Relaxed structures from a DFT study of the reaction O-H* + AlMe3 → O-AlMe2* + CH4 (first ligand exchange) on amorphous SiO2 with 4.1 OH per nm²

They can include metastable forms, forms that only their symmetry keeps from distorting, and reference structures, such as a clean host or a free molecule. Many lattices were held, and may come from another functional. Learned potentials proposed many of the starting structures, and made any amorphous part.

A slab (1 Al, 2 C, 17 H, 60 O and 29 Si atoms), relaxed in r2SCAN+rVV10 with the first 34 atoms held:
109
Lattice="12.0481 0 0 -0.1842 12.0409 0 0 0 27.5" pbc="T T F"
H 6.495 8.504 6
H 1.397 2.37 6.221
H 5.891 4.253 6.189
H 11.44 11.547 6.235
O 0.269 11.591 6.618
O 0.771 2.226 6.933
O 8.161 3.645 7.092
H 10.633 4.226 7.212
Si 6.606 3.958 7.436
Si 6.571 8.685 7.449
Si 0.771 0.764 7.654
O 7.192 10.182 7.743
H 2.94 4.14 7.884
Si 9.444 3.98 8.027
O 5.941 2.668 8.148
O 7.549 7.546 8.092
O 5.076 8.57 8.086
O 2.237 0.405 8.21
O 6.488 5.182 8.481
O 9.145 0.083 8.704
O 11.695 0.874 8.784
O 9.067 5.368 8.81
O 3.884 10.753 8.875
O 9.703 2.679 8.951
Si 7.654 6.183 8.968
Si 7.948 10.878 9
Si 3.326 0.06 9.347
Si 10.2 1.178 9.301
Si 4.285 9.267 9.312
O 8.806 9.659 9.647
O 2.968 8.441 9.835
O 6.863 11.426 10.101
O 5.329 9.28 10.562
O 2.308 11.819 10.685
Si 3.001 4.286 9.331
O 2.98 5.883 9.464
O 4.476 1.166 9.665
Si 5.368 2.523 9.683
O 4.38 3.754 9.987
O 1.8 3.558 10.148
O 7.31 6.447 10.523
Si 2.847 7.018 10.575
O 10.315 1.072 10.904
O 6.501 2.653 10.872
Si 9.227 9.496 11.205
O 1.411 6.792 11.298
O 10.726 9.987 11.458
O 11.73 3.225 11.569
O 4.15 7.014 11.559
Si 1.301 3.282 11.67
O 9.015 7.985 11.711
Si 7.1 11.469 11.709
O 9.037 3.166 11.785
Si 10.44 2.329 11.929
Si 7.655 7.133 11.93
Si 4.95 8.4 11.907
O 7.885 0.861 12.091
Si 7.601 2.441 12.061
O 8.231 10.398 12.096
Si 2.023 0.267 12.15
O 1.969 1.9 12.231
O 0.343 11.776 12.37
O 6.407 8.023 12.487
O 1.699 4.55 12.627
Si 1.171 6.091 12.749
O 5.859 11.213 12.713
O 3.925 9.221 12.84
Si 11.475 10.527 12.784
O 7.957 6.072 13.102
O 11.693 6.105 13.32
O 0.283 9.258 13.291
O 2.766 11.595 13.278
O 10.675 1.774 13.417
O 7.259 2.777 13.639
O 1.955 7.111 13.754
O 10.424 11.13 13.879
Si 3.342 10.234 13.964
Si 1.152 8.404 14.37
Si 5.939 11.214 14.366
Si 10.344 0.592 14.471
H 7.63 4.282 14.643
Si 8.175 6.424 14.676
O 8.771 0.748 14.809
H 8.031 10.556 14.758
O 6.224 0.69 14.869
Si 7.46 1.724 14.946
Si 11.254 6.446 14.869
O 9.699 6.87 14.934
O 2.256 9.458 14.893
O 7.132 10.231 14.894
O 4.564 10.615 14.933
H 7.156 8.406 15.193
O 7.872 4.938 15.338
O 7.149 7.443 15.345
O 0.077 7.74 15.39
O 11.546 5.11 15.724
O 11.301 0.712 15.764
H 11.408 1.569 16.183
O 7.491 2.556 16.272
H 11.151 5.022 16.601
Al 7.632 4.111 17.066
H 5.185 4.881 17.082
H 10.139 3.711 17.587
C 5.992 4.832 17.822
H 9.697 5.408 17.95
C 9.352 4.365 17.988
H 6.127 5.848 18.211
H 5.622 4.221 18.653
H 9.283 4.125 19.055

A slab (1 Al, 2 C, 17 H, 60 O and 29 Si atoms), relaxed in r2SCAN+rVV10 with the first 34 atoms held:
109
Lattice="12.0481 0 0 -0.1842 12.0409 0 0 0 27.5" pbc="T T F"
H 6.495 8.504 6
H 1.397 2.37 6.221
H 5.891 4.253 6.189
H 11.44 11.547 6.235
O 0.269 11.591 6.618
O 0.771 2.226 6.933
O 8.161 3.645 7.092
H 10.633 4.226 7.212
Si 6.606 3.958 7.436
Si 6.571 8.685 7.449
Si 0.771 0.764 7.654
O 7.192 10.182 7.743
H 2.94 4.14 7.884
Si 9.444 3.98 8.027
O 5.941 2.668 8.148
O 7.549 7.546 8.092
O 5.076 8.57 8.086
O 2.237 0.405 8.21
O 6.488 5.182 8.481
O 9.145 0.083 8.704
O 11.695 0.874 8.784
O 9.067 5.368 8.81
O 3.884 10.753 8.875
O 9.703 2.679 8.951
Si 7.654 6.183 8.968
Si 7.948 10.878 9
Si 3.326 0.06 9.347
Si 10.2 1.178 9.301
Si 4.285 9.267 9.312
O 8.806 9.659 9.647
O 2.968 8.441 9.835
O 6.863 11.426 10.101
O 5.329 9.28 10.562
O 2.308 11.819 10.685
Si 3.019 4.293 9.329
O 3.01 5.89 9.454
O 4.471 1.165 9.661
Si 5.37 2.515 9.673
O 4.39 3.751 9.989
O 1.814 3.587 10.156
O 7.322 6.409 10.541
Si 2.853 7.018 10.568
O 6.533 2.626 10.813
O 10.359 1.092 10.902
Si 9.196 9.477 11.216
O 1.409 6.781 11.276
O 10.685 9.988 11.51
O 11.735 3.278 11.552
O 4.136 7.027 11.574
Si 1.304 3.304 11.67
O 9.001 7.96 11.708
Si 7.108 11.495 11.705
O 9.051 3.184 11.763
Si 10.456 2.362 11.911
Si 4.954 8.404 11.91
O 7.977 0.863 12.024
Si 7.618 2.435 12.012
Si 7.65 7.094 11.959
Si 2.012 0.275 12.144
O 8.177 10.361 12.105
O 1.948 1.909 12.223
O 0.34 11.767 12.379
O 6.405 8.009 12.483
O 1.701 4.565 12.648
Si 1.19 6.113 12.743
O 5.859 11.339 12.721
O 3.962 9.256 12.85
Si 11.431 10.562 12.824
O 7.93 6.094 13.201
O 11.721 6.124 13.346
O 2.767 11.62 13.272
O 10.725 1.829 13.404
O 0.219 9.294 13.385
O 7.165 2.766 13.525
O 1.974 7.165 13.714
O 10.38 11.216 13.896
Si 3.372 10.275 13.962
Si 1.181 8.437 14.378
Si 5.94 11.325 14.376
Si 10.304 0.697 14.472
H 5.378 4.86 14.541
H 8.032 10.561 14.582
Si 8.214 6.617 14.721
O 9.719 7.232 14.739
O 8.737 0.886 14.79
Si 11.191 6.598 14.825
O 6.208 0.779 14.933
Si 7.414 1.868 14.894
O 2.286 9.491 14.889
O 7.139 10.327 14.867
O 4.577 10.686 14.936
H 7.075 8.556 15.118
O 7.135 7.606 15.341
O 0.17 7.714 15.434
C 5.219 4.861 15.627
O 8.247 5.303 15.732
O 11.245 0.972 15.762
H 4.404 4.149 15.814
O 11.002 5.3 15.802
H 11.693 4.638 15.892
H 9.156 4.999 15.939
H 4.846 5.853 15.901
O 7.466 2.772 16.175
H 11.049 0.52 16.585
Al 6.818 4.342 16.632
C 7.067 4.73 18.526
H 6.937 5.795 18.75
H 8.065 4.447 18.881
H 6.351 4.188 19.154

A slab (1 Al, 2 C, 17 H, 60 O and 29 Si atoms), relaxed in r2SCAN+rVV10 with the first 34 atoms held:
109
Lattice="12.0481 0 0 -0.1842 12.0409 0 0 0 27.5" pbc="T T F"
H 6.495 8.504 6
H 1.397 2.37 6.221
H 5.891 4.253 6.189
H 11.44 11.547 6.235
O 0.269 11.591 6.618
O 0.771 2.226 6.933
O 8.161 3.645 7.092
H 10.633 4.226 7.212
Si 6.606 3.958 7.436
Si 6.571 8.685 7.449
Si 0.771 0.764 7.654
O 7.192 10.182 7.743
H 2.94 4.14 7.884
Si 9.444 3.98 8.027
O 5.941 2.668 8.148
O 7.549 7.546 8.092
O 5.076 8.57 8.086
O 2.237 0.405 8.21
O 6.488 5.182 8.481
O 9.145 0.083 8.704
O 11.695 0.874 8.784
O 9.067 5.368 8.81
O 3.884 10.753 8.875
O 9.703 2.679 8.951
Si 7.654 6.183 8.968
Si 7.948 10.878 9
Si 3.326 0.06 9.347
Si 10.2 1.178 9.301
Si 4.285 9.267 9.312
O 8.806 9.659 9.647
O 2.968 8.441 9.835
O 6.863 11.426 10.101
O 5.329 9.28 10.562
O 2.308 11.819 10.685
Si 3.001 4.286 9.331
O 2.983 5.882 9.46
O 4.477 1.165 9.666
Si 5.368 2.522 9.683
O 4.38 3.753 9.987
O 1.799 3.561 10.149
O 7.311 6.449 10.523
Si 2.849 7.016 10.572
O 10.313 1.07 10.904
O 6.503 2.652 10.872
Si 9.224 9.495 11.206
O 1.413 6.795 11.292
O 10.72 9.994 11.458
O 11.729 3.221 11.567
O 4.152 7.012 11.556
Si 1.299 3.283 11.671
O 9.014 7.986 11.715
Si 7.096 11.468 11.708
O 9.038 3.16 11.795
Si 10.442 2.324 11.933
Si 7.655 7.131 11.933
Si 4.95 8.398 11.906
Si 2.023 0.27 12.149
O 7.882 0.858 12.091
Si 7.6 2.437 12.064
O 8.225 10.395 12.099
O 1.972 1.902 12.229
O 0.342 11.78 12.369
O 6.406 8.02 12.489
O 1.691 4.555 12.624
Si 1.166 6.095 12.743
O 5.852 11.21 12.708
O 3.92 9.217 12.838
Si 11.473 10.532 12.783
O 7.959 6.068 13.104
O 11.685 6.131 13.303
O 0.283 9.264 13.286
O 2.763 11.593 13.276
O 10.685 1.764 13.417
O 7.251 2.767 13.641
O 1.952 7.112 13.751
O 10.427 11.13 13.889
Si 3.337 10.23 13.962
Si 1.146 8.403 14.364
Si 5.933 11.204 14.361
Si 10.335 0.602 14.476
H 7.627 4.263 14.642
H 8.022 10.497 14.648
Si 8.175 6.406 14.681
O 8.757 0.729 14.797
O 6.214 0.678 14.87
Si 7.451 1.71 14.946
Si 11.256 6.441 14.862
O 9.698 6.854 14.945
O 2.248 9.46 14.892
O 7.127 10.216 14.878
O 4.56 10.605 14.932
H 7.142 8.382 15.196
O 7.876 4.918 15.337
O 7.146 7.42 15.354
O 0.068 7.746 15.384
O 11.588 5.103 15.687
O 11.276 0.887 15.756
O 7.481 2.534 16.276
H 11.235 0.307 16.519
H 11.177 4.924 16.541
Al 7.664 4.085 17.07
H 5.229 4.89 17.134
H 10.17 3.639 17.54
C 6.045 4.817 17.861
H 9.765 5.35 17.893
C 9.406 4.312 17.951
H 6.197 5.821 18.271
H 5.678 4.192 18.684
H 9.353 4.091 19.023

A slab (1 Al, 2 C, 17 H, 60 O and 29 Si atoms), relaxed in r2SCAN+rVV10 with the first 34 atoms held:
109
Lattice="12.0481 0 0 -0.1842 12.0409 0 0 0 27.5" pbc="T T F"
H 6.495 8.504 6
H 1.397 2.37 6.221
H 5.891 4.253 6.189
H 11.44 11.547 6.236
O 0.269 11.59 6.618
O 0.771 2.226 6.933
O 8.161 3.645 7.092
H 10.634 4.226 7.212
Si 6.606 3.958 7.436
Si 6.571 8.685 7.449
Si 0.771 0.764 7.654
O 7.192 10.182 7.744
H 2.94 4.14 7.884
Si 9.444 3.98 8.027
O 5.941 2.668 8.148
O 7.549 7.546 8.092
O 5.076 8.57 8.086
O 2.237 0.405 8.21
O 6.488 5.182 8.481
O 9.145 0.083 8.704
O 11.695 0.874 8.784
O 9.067 5.368 8.81
O 3.884 10.753 8.875
O 9.703 2.679 8.951
Si 7.654 6.183 8.968
Si 7.948 10.878 9
Si 3.326 0.06 9.346
Si 10.2 1.178 9.301
Si 4.285 9.267 9.312
O 8.806 9.659 9.647
O 2.968 8.441 9.835
O 6.863 11.426 10.101
O 5.329 9.28 10.562
O 2.308 11.819 10.685
Si 3 4.286 9.331
O 2.976 5.882 9.465
O 4.476 1.166 9.666
Si 5.367 2.524 9.683
O 4.379 3.755 9.987
O 1.799 3.556 10.147
O 7.311 6.448 10.523
Si 2.846 7.018 10.576
O 10.315 1.071 10.904
O 6.5 2.656 10.873
Si 9.226 9.495 11.205
O 1.412 6.794 11.301
O 10.726 9.984 11.456
O 11.73 3.224 11.57
O 4.15 7.014 11.559
Si 1.301 3.28 11.67
O 9.014 7.985 11.713
Si 7.1 11.469 11.709
O 9.038 3.166 11.783
Si 10.44 2.328 11.929
Si 7.654 7.132 11.932
Si 4.949 8.4 11.907
Si 2.023 0.267 12.15
O 7.882 0.863 12.089
Si 7.601 2.442 12.06
O 8.232 10.4 12.096
O 1.97 1.899 12.231
O 0.343 11.775 12.366
O 6.406 8.022 12.488
O 1.7 4.549 12.625
O 5.859 11.211 12.714
Si 1.172 6.089 12.751
O 3.923 9.22 12.84
Si 11.479 10.523 12.781
O 7.955 6.07 13.104
O 11.694 6.101 13.323
O 0.29 9.255 13.284
O 2.763 11.594 13.278
O 10.672 1.771 13.416
O 7.263 2.775 13.64
O 1.955 7.106 13.758
O 10.432 11.125 13.879
Si 3.339 10.232 13.964
Si 1.151 8.401 14.369
Si 5.937 11.214 14.367
Si 10.345 0.586 14.469
H 7.62 4.276 14.644
Si 8.17 6.418 14.679
O 8.769 0.733 14.8
H 8.025 10.571 14.785
O 6.223 0.691 14.869
Si 7.466 1.717 14.943
Si 11.254 6.441 14.872
O 9.697 6.855 14.939
O 2.255 9.456 14.894
O 7.128 10.233 14.9
O 4.561 10.616 14.932
H 7.161 8.406 15.196
O 7.854 4.935 15.341
O 7.15 7.443 15.348
O 0.072 7.741 15.386
O 11.554 5.111 15.734
O 11.297 0.709 15.765
H 11.379 1.56 16.202
O 7.513 2.544 16.271
H 11.135 5.012 16.599
Al 7.619 4.1 17.068
H 5.11 4.63 17.147
H 10.121 3.719 17.623
C 5.963 4.784 17.818
H 9.67 5.422 17.941
C 9.328 4.378 18.002
H 6.018 5.86 18.02
H 5.71 4.298 18.768
H 9.25 4.165 19.074

A slab (1 Al, 2 C, 17 H, 60 O and 29 Si atoms), relaxed in r2SCAN+rVV10 with the first 34 atoms held:
109
Lattice="12.0481 0 0 -0.1842 12.0409 0 0 0 27.5" pbc="T T F"
H 6.495 8.504 6
H 1.397 2.37 6.221
H 5.891 4.253 6.189
H 11.44 11.547 6.235
O 0.269 11.591 6.618
O 0.771 2.226 6.933
O 8.161 3.645 7.092
H 10.633 4.226 7.212
Si 6.606 3.958 7.436
Si 6.571 8.685 7.449
Si 0.771 0.764 7.654
O 7.192 10.182 7.743
H 2.94 4.14 7.884
Si 9.444 3.98 8.027
O 5.941 2.668 8.148
O 7.549 7.546 8.092
O 5.076 8.57 8.086
O 2.237 0.405 8.21
O 6.488 5.182 8.481
O 9.145 0.083 8.704
O 11.695 0.874 8.784
O 9.067 5.368 8.81
O 3.884 10.753 8.875
O 9.703 2.679 8.951
Si 7.654 6.183 8.968
Si 7.948 10.878 9
Si 3.326 0.06 9.347
Si 10.2 1.178 9.301
Si 4.285 9.267 9.312
O 8.806 9.659 9.647
O 2.968 8.441 9.835
O 6.863 11.426 10.101
O 5.329 9.28 10.562
O 2.308 11.819 10.685
Si 3.011 4.293 9.329
O 3.002 5.89 9.465
O 4.472 1.165 9.662
Si 5.363 2.519 9.668
O 4.383 3.752 9.988
O 1.807 3.576 10.145
O 7.332 6.423 10.539
Si 2.843 7.021 10.576
O 6.531 2.639 10.802
O 10.36 1.095 10.901
Si 9.196 9.489 11.218
O 1.399 6.79 11.282
O 10.683 10.011 11.491
O 11.742 3.273 11.56
O 4.127 7.033 11.583
O 9.056 3.199 11.745
Si 1.311 3.305 11.668
O 9.01 7.975 11.729
Si 7.11 11.506 11.708
Si 10.456 2.366 11.909
Si 4.959 8.402 11.912
O 7.983 0.877 12.004
Si 7.626 2.448 11.986
Si 7.665 7.098 11.961
Si 2.013 0.283 12.14
O 8.17 10.367 12.105
O 1.968 1.915 12.222
O 0.331 11.8 12.36
O 6.407 7.994 12.491
O 1.719 4.569 12.629
Si 1.173 6.104 12.743
O 5.869 11.38 12.745
Si 11.446 10.573 12.799
O 3.99 9.261 12.869
O 7.956 6.071 13.173
O 11.7 6.098 13.332
O 0.26 9.314 13.327
O 2.754 11.612 13.268
O 10.691 1.831 13.406
O 7.169 2.776 13.503
O 1.944 7.156 13.724
O 10.406 11.203 13.891
Si 3.363 10.275 13.967
Si 1.157 8.443 14.365
Si 5.926 11.369 14.399
Si 10.314 0.671 14.465
Si 8.181 6.424 14.744
O 8.732 0.85 14.763
H 8.013 10.756 14.847
Si 7.451 1.883 14.858
Si 11.298 6.45 14.885
O 2.282 9.479 14.887
O 7.127 10.372 14.908
O 4.56 10.724 14.942
O 6.225 0.82 14.979
H 4.384 6.185 15.019
O 9.732 6.796 14.956
H 7.228 8.674 15.051
O 7.255 7.713 15.281
O 0.095 7.766 15.397
O 11.22 0.793 15.795
O 11.666 5.149 15.78
O 7.518 5.407 15.78
H 7.566 3.811 16.002
O 7.611 2.826 16.126
C 4.504 6.376 16.092
H 11.195 1.621 16.28
H 3.925 7.279 16.326
H 4.018 5.546 16.619
Al 6.37 6.576 16.61
H 11.857 5.29 16.71
C 6.969 7.103 18.385
H 8.027 7.386 18.393
H 6.404 7.953 18.783
H 6.854 6.288 19.109
